Relaxed structures from a DFT study of Si on N's site in ZrN (Fm-3m)

They can include metastable forms and reference structures, such as a clean host or a free molecule. Learned potentials proposed many of the starting structures, and made any amorphous part.

A periodic cell (N63SiZr64), relaxed in PBEsol:
128
Lattice="0 9.1045 9.1045 9.1045 0 9.1045 9.1045 9.1045 0" pbc="T T T"
Zr 0.024 0.024 0.023
Zr 4.527 4.527 0.023
Si 2.276 2.275 2.275
N 4.584 4.583 2.275
N 6.828 6.827 2.275
Zr 4.574 6.851 2.275
N 9.072 9.072 2.275
Zr 4.527 0.024 4.527
Zr 0.024 4.526 4.527
Zr 4.527 4.526 4.527
Zr 9.129 9.128 4.527
N 4.584 2.275 4.583
N 2.276 4.583 4.583
N 6.823 4.552 4.552
N 4.553 6.823 4.552
Zr 6.828 6.827 4.584
N 9.103 6.832 4.552
N 6.833 9.102 4.552
N 11.38 9.072 4.583
N 9.072 11.38 4.583
Zr 11.38 11.38 4.722
N 6.828 2.275 6.827
N 4.553 4.552 6.822
Zr 6.828 4.586 6.827
N 9.103 4.552 6.832
N 2.276 6.827 6.827
Zr 4.586 6.827 6.827
N 6.828 6.827 6.827
Zr 9.07 6.827 6.827
N 11.38 6.827 6.827
Zr 2.276 9.081 6.804
N 4.553 9.102 6.832
Zr 6.828 9.069 6.827
N 9.103 9.102 6.822
N 13.657 9.102 6.822
N 6.828 11.38 6.827
N 9.103 13.657 6.822
Zr 4.574 2.275 6.85
Zr 2.276 4.573 6.851
Zr 11.381 9.081 6.851
Zr 9.082 11.38 6.85
N 11.38 11.38 6.898
N 9.072 2.275 9.072
Zr 9.129 4.526 9.127
N 6.833 4.552 9.102
N 11.38 4.583 9.072
N 4.553 6.832 9.102
Zr 6.828 6.827 9.07
N 9.103 6.823 9.102
N 13.657 6.823 9.102
Zr 11.38 6.851 9.082
N 2.276 9.072 9.072
Zr 4.527 9.128 9.127
N 6.823 9.103 9.102
Zr 9.12 9.12 9.119
N 11.38 9.116 9.115
Zr 13.64 9.12 9.118
N 15.937 9.103 9.102
N 4.584 11.38 9.072
Zr 6.852 11.38 9.082
N 9.116 11.38 9.115
Zr 11.38 11.38 9.09
N 13.644 11.38 9.115
Zr 15.909 11.38 9.082
Zr 9.12 13.639 9.118
N 11.38 13.644 9.115
Zr 13.64 13.639 9.118
N 6.823 13.657 9.102
N 9.103 15.937 9.102
Zr 11.38 15.908 9.082
Zr 6.804 4.573 11.379
N 9.072 4.583 11.379
Zr 11.38 4.722 11.379
N 6.828 6.827 11.379
Zr 9.082 6.851 11.38
N 11.38 6.898 11.379
N 4.584 9.072 11.379
Zr 6.851 9.082 11.379
N 9.116 9.115 11.379
Zr 11.38 9.09 11.379
N 13.644 9.115 11.379
Zr 15.909 9.082 11.379
Zr 4.723 11.38 11.379
N 6.899 11.38 11.379
Zr 9.091 11.38 11.379
N 11.38 11.38 11.379
Zr 13.669 11.379 11.38
N 15.862 11.38 11.379
Zr 18.037 11.379 11.379
N 9.116 13.644 11.379
N 13.644 13.644 11.379
Zr 6.851 13.678 11.379
Zr 11.38 13.669 11.379
Zr 9.082 15.909 11.38
N 11.38 15.861 11.379
Zr 13.678 15.909 11.38
Zr 11.38 18.037 11.379
Zr 9.12 9.12 13.64
N 11.38 9.116 13.643
Zr 13.64 9.12 13.64
N 9.116 11.38 13.643
N 13.644 11.38 13.643
Zr 9.12 13.639 13.64
N 11.38 13.644 13.643
Zr 13.64 13.639 13.64
N 9.103 6.823 13.656
Zr 11.38 6.85 13.676
N 6.823 9.103 13.656
Zr 6.852 11.38 13.676
Zr 11.38 11.38 13.668
Zr 15.909 11.38 13.676
N 15.937 13.657 13.656
Zr 11.38 15.908 13.676
N 13.657 15.937 13.656
Zr 15.933 15.932 13.689
N 9.103 9.102 15.937
Zr 9.082 11.379 15.908
N 11.38 11.38 15.861
Zr 13.678 11.379 15.908
Zr 11.381 13.678 15.908
N 13.657 13.657 15.937
Zr 15.932 13.69 15.932
Zr 13.691 15.932 15.931
N 15.932 15.932 15.932
Zr 18.174 15.932 15.931
Zr 15.932 18.174 15.932
Zr 11.38 11.38 18.037
Zr 15.933 15.932 18.174
